Relaxed structures from a DFT study of Ir(cyclo[C(CHCH3)CHCHCHCH]) adsorbed on Ir(111)

They can include metastable forms and reference structures, such as a clean host or a free molecule. Learned potentials proposed many of the starting structures, and made any amorphous part.

A slab (C7H8Ir97), relaxed in rev-vdW-DF2 with the first 64 atoms held:
112
Lattice="10.9144 0 0 -5.4572 9.4522 0 0 0 30" pbc="T T F"
Ir 1.364 0.788 6
Ir 4.093 0.788 6
Ir 6.822 0.788 6
Ir 9.55 0.788 6
Ir 0 3.151 6
Ir 2.729 3.151 6
Ir 5.457 3.151 6
Ir 8.186 3.151 6
Ir -1.364 5.514 6
Ir 1.364 5.514 6
Ir 4.093 5.514 6
Ir 6.822 5.514 6
Ir -2.729 7.877 6
Ir 0 7.877 6
Ir 2.729 7.877 6
Ir 5.457 7.877 6
Ir 0 0 8.228
Ir 2.729 0 8.228
Ir 5.457 0 8.228
Ir 8.186 0 8.228
Ir -1.364 2.363 8.228
Ir 1.364 2.363 8.228
Ir 4.093 2.363 8.228
Ir 6.822 2.363 8.228
Ir -2.729 4.726 8.228
Ir 0 4.726 8.228
Ir 2.729 4.726 8.228
Ir 5.457 4.726 8.228
Ir -4.093 7.089 8.228
Ir -1.364 7.089 8.228
Ir 1.364 7.089 8.228
Ir 4.093 7.089 8.228
Ir 0 1.575 10.456
Ir 2.729 1.575 10.456
Ir 5.457 1.575 10.456
Ir 8.186 1.575 10.456
Ir -1.364 3.938 10.456
Ir 1.364 3.938 10.456
Ir 4.093 3.938 10.456
Ir 6.822 3.938 10.456
Ir -2.729 6.301 10.456
Ir 0 6.301 10.456
Ir 2.729 6.301 10.456
Ir 5.457 6.301 10.456
Ir -4.093 8.665 10.456
Ir -1.364 8.665 10.456
Ir 1.364 8.665 10.456
Ir 4.093 8.665 10.456
Ir 1.364 0.788 12.684
Ir 4.093 0.788 12.684
Ir 6.822 0.788 12.684
Ir 9.55 0.788 12.684
Ir 0 3.151 12.684
Ir 2.729 3.151 12.684
Ir 5.457 3.151 12.684
Ir 8.186 3.151 12.684
Ir -1.364 5.514 12.684
Ir 1.364 5.514 12.684
Ir 4.093 5.514 12.684
Ir 6.822 5.514 12.684
Ir -2.729 7.877 12.684
Ir 0 7.877 12.684
Ir 2.729 7.877 12.684
Ir 5.457 7.877 12.684
Ir 0.006 -0.001 14.894
Ir 5.471 0.013 14.914
Ir 8.189 0.01 14.905
Ir -1.362 2.378 14.921
Ir 1.365 2.363 14.898
Ir 4.107 2.361 14.902
Ir 6.826 2.361 14.903
Ir -2.714 4.706 14.933
Ir -0.014 4.711 14.912
Ir 2.73 4.719 14.902
Ir 5.47 4.715 14.909
Ir -4.087 7.083 14.896
Ir -1.361 7.086 14.896
Ir 1.364 7.089 14.902
Ir 4.096 7.087 14.897
Ir -2.722 9.451 14.892
Ir 8.284 1.506 17.089
Ir 0.029 1.562 17.077
Ir 2.735 1.563 17.083
Ir 1.382 3.929 17.08
Ir 4.07 3.951 17.079
Ir 6.809 4.011 17.101
Ir -2.722 6.309 17.081
Ir 0.013 6.303 17.071
Ir 2.738 6.294 17.083
Ir 5.464 6.306 17.08
Ir 1.382 8.63 17.088
Ir 4.113 8.642 17.08
Ir -4.075 8.658 17.082
Ir -1.36 8.659 17.08
Ir 5.383 1.527 17.173
Ir -1.333 3.953 17.282
Ir 6.86 2.306 19.027
C -1.251 3.957 19.476
H -0.362 3.33 19.648
H -0.105 5.805 19.646
H -1.852 6.033 19.871
C 8.508 3.288 20.146
C -1.015 5.345 20.07
H 6.949 4.913 20.333
H 9.2 1.157 20.361
C 8.423 1.898 20.535
C 7.239 3.882 20.521
C 7.148 1.653 21.148
C 6.416 2.887 21.146
H -0.876 5.277 21.167
H 6.795 0.699 21.53
H 5.407 3.035 21.518

A slab (C7H8Ir97), relaxed in rev-vdW-DF2 with the first 64 atoms held:
112
Lattice="10.9144 0 0 -5.4572 9.4522 0 0 0 30" pbc="T T F"
Ir 1.364 0.788 6
Ir 4.093 0.788 6
Ir 6.822 0.788 6
Ir 9.55 0.788 6
Ir 0 3.151 6
Ir 2.729 3.151 6
Ir 5.457 3.151 6
Ir 8.186 3.151 6
Ir -1.364 5.514 6
Ir 1.364 5.514 6
Ir 4.093 5.514 6
Ir 6.822 5.514 6
Ir -2.729 7.877 6
Ir 0 7.877 6
Ir 2.729 7.877 6
Ir 5.457 7.877 6
Ir 0 0 8.228
Ir 2.729 0 8.228
Ir 5.457 0 8.228
Ir 8.186 0 8.228
Ir -1.364 2.363 8.228
Ir 1.364 2.363 8.228
Ir 4.093 2.363 8.228
Ir 6.822 2.363 8.228
Ir -2.729 4.726 8.228
Ir 0 4.726 8.228
Ir 2.729 4.726 8.228
Ir 5.457 4.726 8.228
Ir -4.093 7.089 8.228
Ir -1.364 7.089 8.228
Ir 1.364 7.089 8.228
Ir 4.093 7.089 8.228
Ir 0 1.575 10.456
Ir 2.729 1.575 10.456
Ir 5.457 1.575 10.456
Ir 8.186 1.575 10.456
Ir -1.364 3.938 10.456
Ir 1.364 3.938 10.456
Ir 4.093 3.938 10.456
Ir 6.822 3.938 10.456
Ir -2.729 6.301 10.456
Ir 0 6.301 10.456
Ir 2.729 6.301 10.456
Ir 5.457 6.301 10.456
Ir -4.093 8.665 10.456
Ir -1.364 8.665 10.456
Ir 1.364 8.665 10.456
Ir 4.093 8.665 10.456
Ir 1.364 0.788 12.684
Ir 4.093 0.788 12.684
Ir 6.822 0.788 12.684
Ir 9.55 0.788 12.684
Ir 0 3.151 12.684
Ir 2.729 3.151 12.684
Ir 5.457 3.151 12.684
Ir 8.186 3.151 12.684
Ir -1.364 5.514 12.684
Ir 1.364 5.514 12.684
Ir 4.093 5.514 12.684
Ir 6.822 5.514 12.684
Ir -2.729 7.877 12.684
Ir 0 7.877 12.684
Ir 2.729 7.877 12.684
Ir 5.457 7.877 12.684
Ir 5.456 -0.001 14.892
Ir 8.191 0.01 14.923
Ir -1.36 2.359 14.894
Ir 1.369 2.353 14.884
Ir 4.106 2.366 14.893
Ir 6.84 2.361 14.917
Ir -2.722 4.721 14.917
Ir -0.004 4.715 14.901
Ir 2.735 4.724 14.883
Ir 5.468 4.742 14.909
Ir -1.372 7.086 14.894
Ir 1.366 7.089 14.896
Ir 4.11 7.099 14.904
Ir 6.812 7.092 14.93
Ir -5.451 9.44 14.931
Ir -2.742 9.427 14.927
Ir 0.092 1.582 17.039
Ir 8.103 1.543 17.149
Ir 2.764 1.6 17.061
Ir 5.452 1.572 17.075
Ir 1.398 3.937 17.069
Ir 4.097 3.944 17.08
Ir 6.813 3.948 17.085
Ir -2.685 6.273 17.079
Ir 0.004 6.284 17.084
Ir 2.704 6.27 17.062
Ir 1.34 8.642 17.074
Ir 4.06 8.623 17.123
Ir -1.332 8.652 17.081
Ir -1.362 3.949 17.164
Ir 5.441 6.305 17.186
Ir -4.035 8.697 17.312
Ir 9.629 1.977 19.049
C 5.339 7.136 19.183
C 4.338 8.279 19.218
C -4.25 7.804 19.294
C -4.415 9.225 19.438
H -3.361 7.265 19.628
C 10.515 0.045 19.723
H 3.37 8.067 19.687
H 1.831 0.416 19.828
H 5.146 6.276 19.84
C 10.026 0.893 20.789
H 0.86 2.166 21.11
H 9.099 0.557 21.276
C 0.067 1.659 21.682
H -0.466 2.42 22.267
H 0.565 0.976 22.393

A slab (C7H8Ir97), relaxed in rev-vdW-DF2 with the first 64 atoms held:
112
Lattice="10.9144 0 0 -5.4572 9.4522 0 0 0 30" pbc="T T F"
Ir 1.364 0.788 6
Ir 4.093 0.788 6
Ir 6.822 0.788 6
Ir 9.55 0.788 6
Ir 0 3.151 6
Ir 2.729 3.151 6
Ir 5.457 3.151 6
Ir 8.186 3.151 6
Ir -1.364 5.514 6
Ir 1.364 5.514 6
Ir 4.093 5.514 6
Ir 6.822 5.514 6
Ir -2.729 7.877 6
Ir 0 7.877 6
Ir 2.729 7.877 6
Ir 5.457 7.877 6
Ir 0 0 8.228
Ir 2.729 0 8.228
Ir 5.457 0 8.228
Ir 8.186 0 8.228
Ir -1.364 2.363 8.228
Ir 1.364 2.363 8.228
Ir 4.093 2.363 8.228
Ir 6.822 2.363 8.228
Ir -2.729 4.726 8.228
Ir 0 4.726 8.228
Ir 2.729 4.726 8.228
Ir 5.457 4.726 8.228
Ir -4.093 7.089 8.228
Ir -1.364 7.089 8.228
Ir 1.364 7.089 8.228
Ir 4.093 7.089 8.228
Ir 0 1.575 10.456
Ir 2.729 1.575 10.456
Ir 5.457 1.575 10.456
Ir 8.186 1.575 10.456
Ir -1.364 3.938 10.456
Ir 1.364 3.938 10.456
Ir 4.093 3.938 10.456
Ir 6.822 3.938 10.456
Ir -2.729 6.301 10.456
Ir 0 6.301 10.456
Ir 2.729 6.301 10.456
Ir 5.457 6.301 10.456
Ir -4.093 8.665 10.456
Ir -1.364 8.665 10.456
Ir 1.364 8.665 10.456
Ir 4.093 8.665 10.456
Ir 1.364 0.788 12.684
Ir 4.093 0.788 12.684
Ir 6.822 0.788 12.684
Ir 9.55 0.788 12.684
Ir 0 3.151 12.684
Ir 2.729 3.151 12.684
Ir 5.457 3.151 12.684
Ir 8.186 3.151 12.684
Ir -1.364 5.514 12.684
Ir 1.364 5.514 12.684
Ir 4.093 5.514 12.684
Ir 6.822 5.514 12.684
Ir -2.729 7.877 12.684
Ir 0 7.877 12.684
Ir 2.729 7.877 12.684
Ir 5.457 7.877 12.684
Ir 5.466 0.003 14.899
Ir 8.191 -0.001 14.903
Ir 1.372 2.368 14.903
Ir 4.103 2.366 14.888
Ir 6.827 2.379 14.921
Ir 9.549 2.363 14.893
Ir 0.003 4.721 14.907
Ir 2.736 4.741 14.919
Ir 5.467 4.719 14.918
Ir 8.173 4.713 14.92
Ir -1.363 7.079 14.902
Ir 1.362 7.091 14.88
Ir 4.084 7.075 14.921
Ir 6.821 7.078 14.891
Ir -2.721 9.448 14.893
Ir 5.457 9.443 14.902
Ir 0.018 1.565 17.086
Ir 2.742 1.562 17.073
Ir 5.456 1.559 17.069
Ir 8.21 1.558 17.079
Ir -1.337 3.924 17.078
Ir 1.362 3.916 17.089
Ir 4.128 3.883 17.099
Ir -2.717 6.311 17.071
Ir 0.019 6.297 17.075
Ir 5.513 6.306 17.102
Ir -4.075 8.661 17.073
Ir -1.347 8.655 17.085
Ir 1.38 8.651 17.075
Ir 4.109 8.685 17.086
Ir 2.707 6.321 17.212
Ir 6.866 3.921 17.294
Ir 4.001 5.529 19.121
C 6.869 3.852 19.482
H 6.745 2.77 19.649
H -1.877 3.725 19.676
H -2.509 5.37 19.887
C 8.196 4.308 20.089
C 5.725 4.538 20.149
H 6.392 6.689 20.326
H 4.199 2.899 20.387
C 5.638 5.933 20.534
C 4.477 3.935 20.566
H 8.189 4.161 21.187
C 3.672 4.921 21.233
C 4.395 6.159 21.217
H 4.052 7.11 21.617
H 2.682 4.761 21.651

A slab (C7H8Ir97), relaxed in rev-vdW-DF2 with the first 64 atoms held:
112
Lattice="10.9144 0 0 -5.4572 9.4522 0 0 0 30" pbc="T T F"
Ir 1.364 0.788 6
Ir 4.093 0.788 6
Ir 6.822 0.788 6
Ir 9.55 0.788 6
Ir 0 3.151 6
Ir 2.729 3.151 6
Ir 5.457 3.151 6
Ir 8.186 3.151 6
Ir -1.364 5.514 6
Ir 1.364 5.514 6
Ir 4.093 5.514 6
Ir 6.822 5.514 6
Ir -2.729 7.877 6
Ir 0 7.877 6
Ir 2.729 7.877 6
Ir 5.457 7.877 6
Ir 0 0 8.228
Ir 2.729 0 8.228
Ir 5.457 0 8.228
Ir 8.186 0 8.228
Ir -1.364 2.363 8.228
Ir 1.364 2.363 8.228
Ir 4.093 2.363 8.228
Ir 6.822 2.363 8.228
Ir -2.729 4.726 8.228
Ir 0 4.726 8.228
Ir 2.729 4.726 8.228
Ir 5.457 4.726 8.228
Ir -4.093 7.089 8.228
Ir -1.364 7.089 8.228
Ir 1.364 7.089 8.228
Ir 4.093 7.089 8.228
Ir 0 1.575 10.456
Ir 2.729 1.575 10.456
Ir 5.457 1.575 10.456
Ir 8.186 1.575 10.456
Ir -1.364 3.938 10.456
Ir 1.364 3.938 10.456
Ir 4.093 3.938 10.456
Ir 6.822 3.938 10.456
Ir -2.729 6.301 10.456
Ir 0 6.301 10.456
Ir 2.729 6.301 10.456
Ir 5.457 6.301 10.456
Ir -4.093 8.665 10.456
Ir -1.364 8.665 10.456
Ir 1.364 8.665 10.456
Ir 4.093 8.665 10.456
Ir 1.364 0.788 12.684
Ir 4.093 0.788 12.684
Ir 6.822 0.788 12.684
Ir 9.55 0.788 12.684
Ir 0 3.151 12.684
Ir 2.729 3.151 12.684
Ir 5.457 3.151 12.684
Ir 8.186 3.151 12.684
Ir -1.364 5.514 12.684
Ir 1.364 5.514 12.684
Ir 4.093 5.514 12.684
Ir 6.822 5.514 12.684
Ir -2.729 7.877 12.684
Ir 0 7.877 12.684
Ir 2.729 7.877 12.684
Ir 5.457 7.877 12.684
Ir -0.002 0.009 14.915
Ir 8.198 0.013 14.918
Ir -1.36 2.378 14.925
Ir 1.367 2.381 14.873
Ir 4.095 2.366 14.891
Ir 6.824 2.381 14.873
Ir -2.708 4.707 14.917
Ir -0.016 4.705 14.924
Ir 2.728 4.729 14.903
Ir 5.462 4.731 14.904
Ir -1.359 7.071 14.895
Ir 1.368 7.082 14.903
Ir 4.096 7.103 14.904
Ir 6.824 7.082 14.906
Ir -2.723 9.448 14.894
Ir 0.006 9.448 14.891
Ir 0.131 1.514 17.087
Ir 8.081 1.526 17.096
Ir 2.751 1.576 17.073
Ir 5.457 1.568 17.068
Ir 1.388 3.926 17.081
Ir 4.102 3.935 17.083
Ir 6.816 3.927 17.077
Ir -2.707 6.28 17.075
Ir 0.005 6.284 17.076
Ir 2.743 6.298 17.082
Ir 5.46 6.3 17.084
Ir -4.053 8.631 17.085
Ir 1.351 8.634 17.089
Ir -1.351 8.656 17.072
Ir 4.107 8.688 17.168
Ir -1.361 3.954 17.508
Ir 9.575 1.416 19.069
C -1.326 4.449 19.642
H -2.398 6.344 19.579
H -0.345 4.934 19.756
H 7.478 4.95 19.956
C -2.435 5.376 20.114
C -1.32 3.15 20.356
H 0.881 2.656 20.49
H 7.398 2.639 20.571
C -0.148 2.346 20.664
C 8.435 2.343 20.708
C -0.58 1.071 21.139
C 8.889 1.069 21.164
H -2.314 5.595 21.193
H 0.065 0.245 21.427
H 8.257 0.241 21.475
